Relaxed structures from a DFT study of O on As's site at the Ga core of the 30° Shockley partial in GaAs (F-43m)

They can include metastable forms and reference structures, such as a clean host or a free molecule. Learned potentials proposed many of the starting structures, and made any amorphous part.

The defect in the dipole's cell (As287Ga288O, charge -1), relaxed in r2SCAN:
576
Lattice="21.4436 -19.6645 0.9696 20.3312 19.6645 -0.8532 0 0 16.0337" pbc="T T T"
As 12.493 9.402 -0.36
Ga 14.818 10.228 -0.251
Ga 28.731 10.257 -0.286
As 17.194 6.13 -0.185
Ga 26.463 6.954 -0.198
As 19.491 9.397 -0.165
As 26.435 9.404 -0.206
Ga 21.809 10.213 -0.156
As 14.838 12.706 -0.232
Ga 17.177 13.504 -0.15
Ga 24.129 13.494 -0.151
As 21.92 2.856 -0.068
Ga 17.248 3.673 -0.117
Ga 24.222 3.678 -0.091
As 24.158 6.13 -0.147
Ga 19.514 6.941 -0.15
As 21.813 12.668 -0.123
As 24.162 15.944 -0.074
As 17.222 15.963 -0.072
Ga 15.105 0.398 0.036
Ga 19.564 16.787 -0.03
As 12.831 -0.425 0.119
Ga 22.038 0.403 0.05
Ga 26.862 -2.854 0.243
Ga 12.932 -2.872 0.261
As 29.288 -6.949 0.406
Ga 10.703 -6.157 0.436
As 10.665 -3.733 0.433
As 31.628 -3.606 0.408
Ga 31.611 -6.087 0.503
As 8.396 -6.975 0.596
Ga 6.141 -2.874 0.727
Ga 33.95 -2.758 0.839
As 6.253 -0.419 0.915
Ga 3.99 0.411 0.944
As 41.138 -0.412 1.088
As 34.125 -0.309 1.112
Ga 38.842 0.433 1.13
As 4.237 2.868 1.213
Ga 6.61 3.647 1.298
As 6.646 6.119 1.385
Ga 34.479 3.769 1.505
As 34.528 6.207 1.536
Ga 8.989 6.912 1.559
Ga 11.324 10.242 1.618
As 11.413 2.788 1.701
As 32.185 3.005 1.69
As 13.686 6.121 1.722
Ga 29.911 7.014 1.679
As 29.893 9.452 1.695
As 9.424 -0.554 1.791
Ga 13.719 3.655 1.801
As 27.629 6.14 1.795
Ga 16.007 6.947 1.798
As 15.993 9.414 1.769
As 22.965 9.393 1.845
Ga 18.32 10.222 1.829
Ga 25.275 10.215 1.809
As 25.267 12.662 1.84
As 18.433 2.856 1.909
As 25.391 2.859 1.916
Ga 20.744 3.67 1.923
Ga 27.685 3.684 1.856
As 20.682 6.124 1.863
Ga 22.994 6.941 1.858
As 18.331 12.683 1.859
Ga 20.657 13.498 1.885
As 30.039 -0.412 1.981
Ga 25.541 0.407 2.014
As 20.701 15.955 1.966
Ga 23.03 16.784 1.95
As 16.249 -0.41 2.084
As 23.239 -0.417 2.05
Ga 11.601 0.341 2.112
Ga 18.554 0.404 2.057
As 18.716 -16.777 2.205
Ga 21.041 -15.959 2.18
As 21.048 -3.682 2.188
Ga 16.384 -2.86 2.204
Ga 23.358 -2.869 2.194
As 21.108 -13.502 2.256
Ga 16.502 -12.654 2.313
Ga 23.433 -12.689 2.271
As 16.505 -10.207 2.332
As 23.452 -10.231 2.295
Ga 18.816 -9.397 2.291
Ga 25.778 -9.425 2.341
As 25.768 -6.965 2.31
As 18.793 -6.946 2.27
Ga 14.143 -6.126 2.339
Ga 21.104 -6.134 2.258
As 14.088 -3.679 2.279
As 28.048 -3.685 2.289
Ga 30.361 -2.824 2.333
Ga 28.089 -6.142 2.383
Ga 32.17 0.654 2.353
As 30.448 -10.27 2.488
Ga 11.865 -9.382 2.454
As 11.838 -6.937 2.456
As 32.786 -6.942 2.536
Ga 9.524 -2.85 2.457
Ga 7.241 -6.177 2.625
Ga 35.116 -6.13 2.736
As 7.254 -3.745 2.693
As 35.167 -3.665 2.804
Ga 37.527 -2.876 2.92
As 2.83 -0.415 2.95
Ga 0.535 0.419 3.013
Ga 7.552 0.374 2.955
As 37.749 -0.425 3.133
Ga 35.475 0.397 3.164
As 7.776 2.826 3.327
As 35.609 2.87 3.451
Ga 10.15 3.575 3.617
As 10.161 6.067 3.603
Ga 33.378 7.013 3.557
As 12.491 9.4 3.647
Ga 31.082 3.86 3.704
As 31.053 6.272 3.687
Ga 12.487 6.92 3.699
Ga 28.742 10.232 3.728
As 14.926 2.845 3.844
As 17.188 6.126 3.818
Ga 26.47 6.953 3.808
As 19.485 9.4 3.838
As 26.436 9.402 3.802
Ga 14.817 10.225 3.763
Ga 21.805 10.216 3.85
As 14.837 12.695 3.781
As 21.924 2.854 3.937
As 28.844 2.867 3.852
Ga 17.245 3.667 3.892
Ga 24.226 3.671 3.917
As 24.165 6.125 3.859
Ga 19.508 6.941 3.857
As 21.808 12.673 3.882
Ga 17.171 13.496 3.869
Ga 24.127 13.494 3.859
As 24.161 15.95 3.937
Ga 22.069 0.402 4.044
Ga 28.916 0.389 4.005
As 17.22 15.954 3.957
Ga 19.556 16.781 3.987
As 19.77 -0.414 4.054
As 26.639 -0.422 4.07
Ga 15.053 0.394 4.083
As 22.18 -16.785 4.177
Ga 17.574 -15.952 4.228
Ga 24.522 -15.967 4.188
As 17.573 -3.683 4.202
As 24.534 -3.695 4.221
Ga 19.874 -2.866 4.179
As 12.742 -0.433 4.186
As 17.641 -13.497 4.298
As 24.588 -13.507 4.276
Ga 19.955 -12.681 4.267
Ga 26.926 -12.703 4.344
As 19.97 -10.225 4.291
Ga 15.348 -9.396 4.344
Ga 22.287 -9.413 4.294
As 15.323 -6.951 4.324
As 22.269 -6.958 4.271
Ga 17.627 -6.133 4.271
Ga 24.588 -6.149 4.298
Ga 12.926 -2.876 4.295
Ga 26.847 -2.868 4.256
As 13.044 -10.215 4.421
As 26.951 -10.236 4.36
As 29.293 -6.944 4.411
As 31.652 -3.59 4.397
Ga 29.284 -9.421 4.464
Ga 10.676 -6.121 4.482
Ga 31.618 -6.074 4.499
As 10.627 -3.664 4.493
As 8.39 -6.99 4.61
Ga 6.154 -2.901 4.737
Ga 34.024 -2.83 4.828
Ga 32.258 0.65 4.844
As 6.317 -0.438 4.918
Ga 4.02 0.412 4.973
As 41.14 -0.419 5.12
As 34.382 -0.421 5.244
Ga 38.857 0.428 5.188
As 4.232 2.871 5.224
Ga 6.592 3.675 5.304
As 6.639 6.137 5.394
Ga 34.505 3.755 5.483
As 34.538 6.194 5.535
As 32.227 2.969 5.644
Ga 8.985 6.915 5.568
Ga 11.322 10.242 5.623
As 11.377 2.772 5.717
As 13.674 6.101 5.732
Ga 29.913 7.002 5.727
As 29.897 9.438 5.723
Ga 13.713 3.631 5.813
Ga 27.678 3.688 5.841
As 27.625 6.14 5.809
Ga 16.003 6.926 5.806
As 15.994 9.389 5.773
As 22.961 9.39 5.85
Ga 18.319 10.21 5.84
Ga 25.273 10.204 5.818
As 18.444 2.857 5.913
As 25.386 2.855 5.93
Ga 20.753 3.67 5.93
As 20.685 6.125 5.867
Ga 22.997 6.938 5.862
As 18.333 12.67 5.87
As 25.258 12.651 5.851
Ga 20.656 13.491 5.896
As 30.258 -0.345 5.967
Ga 18.607 0.406 6.042
As 20.697 15.948 5.977
Ga 23.021 16.781 5.962
As 16.32 -0.423 6.053
As 23.218 -0.422 6.08
Ga 25.508 0.403 6.067
As 18.707 -16.778 6.222
Ga 21.032 -15.957 6.193
As 21.046 -3.686 6.197
Ga 16.413 -2.874 6.202
Ga 23.354 -2.873 6.204
As 21.103 -13.501 6.266
Ga 16.507 -12.66 6.316
Ga 23.429 -12.686 6.279
As 16.507 -10.214 6.338
As 23.452 -10.227 6.303
Ga 18.816 -9.402 6.299
As 18.792 -6.951 6.277
As 25.775 -6.956 6.319
Ga 14.164 -6.157 6.337
Ga 21.102 -6.138 6.266
As 14.124 -3.711 6.27
As 28.071 -3.665 6.291
Ga 30.388 -2.781 6.306
Ga 11.613 0.358 6.252
Ga 11.883 -9.439 6.439
Ga 25.78 -9.419 6.352
As 11.87 -7.006 6.424
Ga 28.1 -6.129 6.384
As 30.447 -10.268 6.496
As 32.783 -6.942 6.54
Ga 7.234 -6.205 6.639
Ga 9.529 -3 6.615
As 7.224 -3.77 6.726
Ga 35.117 -6.148 6.754
As 35.165 -3.684 6.849
Ga 37.516 -2.873 6.944
As 2.809 -0.416 6.952
Ga 0.522 0.419 7.024
Ga 7.33 0.406 7.012
As 37.699 -0.416 7.192
As 9.516 -0.62 7.282
Ga 35.421 0.44 7.342
As 7.75 2.834 7.326
As 35.591 2.9 7.485
Ga 10.147 3.575 7.646
As 10.151 6.063 7.612
Ga 33.384 6.983 7.565
Ga 31.1 3.704 7.7
As 31.086 6.16 7.694
Ga 12.483 6.911 7.708
As 12.489 9.389 7.651
Ga 28.73 10.228 7.739
As 14.949 2.844 7.849
As 17.195 6.13 7.828
Ga 26.464 6.941 7.821
As 19.487 9.395 7.847
As 26.431 9.39 7.812
Ga 14.824 10.19 7.768
As 14.855 12.652 7.774
As 21.927 2.853 7.949
As 28.823 2.884 7.858
Ga 17.26 3.674 7.896
Ga 24.229 3.673 7.929
As 24.159 6.124 7.87
Ga 19.514 6.94 7.864
Ga 21.805 10.21 7.859
As 21.804 12.664 7.891
Ga 17.18 13.487 7.88
Ga 24.119 13.483 7.87
As 24.137 15.934 7.947
Ga 29.044 0.447 7.956
As 17.227 15.948 7.966
Ga 19.561 16.781 8
As 12.964 -0.464 8.14
As 19.766 -0.414 8.075
As 26.74 -0.409 8.061
Ga 15.211 0.4 8.057
Ga 22.062 0.401 8.071
As 22.175 -16.785 8.188
Ga 24.516 -15.965 8.204
As 17.58 -3.689 8.214
As 24.543 -3.686 8.229
Ga 19.879 -2.866 8.191
Ga 17.57 -15.953 8.251
As 17.638 -13.497 8.311
As 24.583 -13.507 8.284
Ga 19.952 -12.68 8.279
As 19.97 -10.224 8.301
Ga 22.287 -9.41 8.303
As 15.327 -6.966 8.336
As 22.273 -6.954 8.279
Ga 17.629 -6.14 8.281
Ga 24.592 -6.143 8.305
Ga 12.987 -2.925 8.289
Ga 26.858 -2.859 8.254
Ga 26.923 -12.709 8.363
As 13.043 -10.241 8.432
As 26.948 -10.24 8.372
Ga 15.346 -9.413 8.354
As 29.288 -6.946 8.418
As 31.63 -3.596 8.396
Ga 29.28 -9.425 8.473
Ga 10.735 -6.298 8.47
Ga 31.613 -6.084 8.503
As 10.754 -3.895 8.482
As 8.396 -7.005 8.62
Ga 6.11 -2.897 8.756
Ga 33.974 -2.814 8.838
As 6.147 -0.434 8.956
Ga 3.904 0.425 9.003
As 41.125 -0.418 9.144
Ga 38.833 0.422 9.218
As 4.218 2.872 9.24
Ga 6.594 3.648 9.335
As 34.276 -0.407 9.395
As 6.637 6.117 9.411
Ga 34.491 3.747 9.532
As 34.533 6.189 9.561
Ga 8.982 6.904 9.585
Ga 11.32 10.221 9.63
As 11.428 2.789 9.712
As 32.208 2.958 9.731
As 13.688 6.116 9.737
Ga 29.919 6.987 9.702
As 29.901 9.425 9.716
As 9.578 -0.635 9.843
Ga 13.742 3.654 9.817
As 27.63 6.133 9.819
Ga 16.013 6.935 9.819
As 15.997 9.396 9.793
Ga 18.323 10.205 9.85
Ga 25.276 10.211 9.825
As 18.445 2.859 9.924
As 25.397 2.855 9.942
Ga 20.752 3.674 9.938
Ga 27.691 3.679 9.886
As 20.685 6.127 9.877
Ga 22.996 6.941 9.873
As 22.965 9.393 9.86
As 18.336 12.663 9.881
As 25.269 12.658 9.856
Ga 20.659 13.484 9.907
As 30.117 -0.387 10.039
As 20.697 15.938 9.986
Ga 23.016 16.774 9.976
As 16.331 -0.42 10.091
As 23.259 -0.414 10.085
Ga 11.78 0.367 10.096
Ga 18.611 0.408 10.069
Ga 25.569 0.405 10.062
As 18.707 -16.783 10.24
Ga 21.033 -15.958 10.207
As 21.054 -3.68 10.209
Ga 16.424 -2.873 10.216
Ga 23.365 -2.866 10.215
As 21.101 -13.502 10.276
Ga 16.503 -12.662 10.332
Ga 23.427 -12.688 10.291
As 23.448 -10.229 10.313
Ga 18.815 -9.4 10.309
As 25.766 -6.963 10.33
As 18.795 -6.949 10.289
Ga 14.171 -6.162 10.349
Ga 21.106 -6.134 10.276
As 14.14 -3.715 10.294
As 28.044 -3.683 10.304
Ga 30.351 -2.817 10.3
As 16.506 -10.215 10.352
Ga 25.776 -9.425 10.363
Ga 28.087 -6.143 10.391
Ga 9.581 -3.028 10.445
Ga 32.292 0.601 10.41
As 30.442 -10.279 10.504
Ga 11.889 -9.457 10.459
As 11.888 -7.034 10.467
As 32.781 -6.962 10.541
Ga 7.245 -6.184 10.643
Ga 35.135 -6.23 10.741
As 7.255 -3.747 10.711
As 35.213 -3.754 10.772
Ga 7.485 0.342 10.924
Ga 37.556 -2.887 10.97
As 2.771 -0.426 10.983
Ga 0.509 0.422 11.044
As 37.686 -0.43 11.256
As 7.809 2.786 11.326
As 35.603 2.914 11.527
Ga 35.418 0.441 11.554
As 10.164 6.052 11.616
Ga 33.378 7.02 11.575
Ga 10.186 3.557 11.658
Ga 31.102 3.829 11.739
As 31.065 6.247 11.712
Ga 12.489 6.912 11.717
As 12.491 9.392 11.663
Ga 28.74 10.234 11.737
As 17.195 6.129 11.84
Ga 26.468 6.954 11.825
As 26.436 9.402 11.818
Ga 14.821 10.201 11.789
As 14.845 12.671 11.809
As 14.944 2.849 11.86
As 28.858 2.866 11.885
Ga 17.256 3.672 11.907
Ga 24.224 3.675 11.935
As 24.163 6.128 11.876
Ga 19.514 6.94 11.874
As 19.491 9.395 11.858
Ga 21.808 10.212 11.868
As 21.813 12.665 11.9
Ga 17.182 13.472 11.891
Ga 24.129 13.491 11.876
As 24.164 15.94 11.946
As 21.924 2.856 11.955
As 17.242 15.93 11.984
Ga 19.575 16.772 12.012
As 12.864 -0.438 12.148
As 19.774 -0.411 12.087
As 26.714 -0.406 12.114
Ga 15.135 0.399 12.061
Ga 22.07 0.405 12.068
Ga 29.022 0.397 12.085
As 22.178 -16.784 12.2
Ga 24.519 -15.963 12.221
As 17.582 -3.682 12.231
As 24.545 -3.684 12.243
Ga 19.881 -2.863 12.201
Ga 17.587 -15.949 12.269
As 17.641 -13.492 12.325
As 24.583 -13.505 12.296
Ga 19.955 -12.676 12.29
As 19.97 -10.219 12.313
Ga 22.288 -9.407 12.314
As 22.273 -6.95 12.291
Ga 17.632 -6.132 12.293
Ga 24.593 -6.14 12.319
Ga 12.957 -2.894 12.279
Ga 26.861 -2.855 12.282
Ga 26.925 -12.719 12.378
As 26.946 -10.249 12.382
Ga 15.351 -9.396 12.365
As 15.33 -6.952 12.353
As 29.269 -6.963 12.428
As 31.558 -3.644 12.414
As 13.047 -10.216 12.454
Ga 29.277 -9.441 12.484
Ga 10.716 -6.2 12.46
Ga 31.598 -6.151 12.516
As 10.695 -3.774 12.465
As 8.402 -6.992 12.621
Ga 33.944 -3.32 12.759
Ga 6.142 -2.871 12.753
As 6.258 -0.422 12.927
Ga 32.598 0.648 12.915
Ga 3.99 0.404 12.967
As 41.155 -0.43 13.159
Ga 38.889 0.417 13.232
As 4.24 2.86 13.239
O 34.489 0.149 13.309
Ga 6.624 3.609 13.337
As 6.652 6.093 13.411
Ga 34.504 3.862 13.527
As 34.536 6.274 13.569
Ga 8.99 6.9 13.587
Ga 11.324 10.227 13.642
As 9.434 -0.579 13.703
As 11.421 2.777 13.731
As 32.266 2.973 13.693
As 13.687 6.116 13.748
Ga 29.908 7.018 13.733
As 29.895 9.452 13.734
Ga 13.726 3.649 13.828
As 27.623 6.147 13.825
Ga 16.01 6.935 13.828
As 16 9.397 13.803
Ga 25.277 10.216 13.833
As 18.44 2.86 13.935
As 25.384 2.86 13.946
Ga 20.749 3.673 13.948
Ga 27.676 3.694 13.864
As 20.686 6.127 13.887
Ga 22.997 6.942 13.879
As 22.966 9.395 13.868
Ga 18.326 10.207 13.86
As 18.342 12.664 13.892
As 25.272 12.663 13.863
Ga 20.665 13.486 13.914
As 30.443 -0.334 14.028
As 20.713 15.94 13.996
Ga 23.036 16.778 13.976
As 16.298 -0.413 14.088
As 23.214 -0.417 14.097
Ga 11.608 0.323 14.126
Ga 18.588 0.408 14.07
Ga 25.506 0.406 14.077
As 18.726 -16.783 14.248
Ga 21.043 -15.95 14.216
As 21.047 -3.679 14.222
Ga 16.402 -2.864 14.222
Ga 23.356 -2.867 14.225
As 21.107 -13.495 14.286
Ga 23.432 -12.68 14.301
Ga 16.517 -12.631 14.341
As 23.455 -10.221 14.322
Ga 18.82 -9.387 14.321
As 25.78 -6.95 14.338
As 18.793 -6.939 14.303
Ga 21.104 -6.131 14.288
As 14.111 -3.689 14.296
As 28.085 -3.656 14.314
As 16.511 -10.19 14.365
Ga 25.783 -9.414 14.372
Ga 14.157 -6.136 14.356
Ga 28.105 -6.123 14.412
Ga 30.402 -2.769 14.387
As 30.446 -10.279 14.513
Ga 11.878 -9.415 14.469
As 11.864 -6.982 14.463
Ga 9.539 -2.863 14.471
As 32.775 -6.952 14.565
Ga 7.245 -6.167 14.647
As 7.256 -3.736 14.719
Ga 35.106 -6.141 14.756
As 35.143 -3.619 14.856
Ga 37.527 -2.847 14.93
As 2.829 -0.423 14.964
Ga 7.605 0.317 15.013
Ga 0.561 0.42 15.039
As 37.587 -0.387 15.145
Ga 35.288 0.539 15.054
As 7.806 2.79 15.36
As 35.594 2.953 15.483
As 10.167 6.065 15.626
Ga 33.366 7.033 15.6
Ga 10.171 3.573 15.657
Ga 31.088 3.744 15.711
As 31.074 6.193 15.702
Ga 12.49 6.922 15.724
Ga 29.051 0.433 15.936
As 14.936 2.85 15.869
As 28.825 2.88 15.865
As 19.738 -0.411 16.101
As 26.735 -0.406 16.054
As 22.194 -16.784 16.201
Ga 24.534 -15.964 16.216
As 17.561 -3.676 16.241
As 24.547 -3.683 16.246
Ga 19.864 -2.862 16.211
Ga 17.583 -15.935 16.259
As 17.644 -13.482 16.328
As 24.592 -13.506 16.299
Ga 19.959 -12.672 16.298
As 19.974 -10.217 16.319
Ga 22.291 -9.406 16.322
As 22.276 -6.95 16.297
Ga 17.619 -6.126 16.304
Ga 24.595 -6.139 16.324
Ga 26.934 -12.717 16.37
As 26.953 -10.246 16.384
Ga 15.34 -9.386 16.378
As 15.312 -6.94 16.363
As 13.029 -10.192 16.471
Ga 29.283 -9.428 16.49
